Relaxed crystal structures

VO2 (Pnma), relaxed in HSE06:
{"group": "Pnma", "cell": {"a": 9.09, "b": 3.001, "c": 4.695}, "sites": [["V", "4c", 0.1361, 0.25, -0.0247], ["O", "4c", 0.2736, 0.25, 0.2924], ["O", "4c", 0.4637, 0.25, 0.694]]}

TbBiV2O8 (I-4m2), relaxed in HSE06:
{"group": "I-4m2", "cell": {"a": 7.238, "c": 6.342}, "sites": [["Tb", "2a", 0, 0, 0], ["Bi", "2c", 0, 0.5, 0.25], ["V", "2b", 0, 0, 0.5], ["V", "2d", 0, 0.5, 0.75], ["O", "8i", 0.1783, 0, 0.6736], ["O", "8i", 0.3169, 0, 0.0819]]}

TbBiV2O8 (I-4m2), relaxed in r2SCANh:
{"group": "I-4m2", "cell": {"a": 7.213, "c": 6.351}, "sites": [["Tb", "2a", 0, 0, 0], ["Bi", "2c", 0, 0.5, 0.25], ["V", "2b", 0, 0, 0.5], ["V", "2d", 0, 0.5, 0.75], ["O", "8i", 0.1791, 0, 0.6741], ["O", "8i", 0.3159, 0, 0.0817]]}
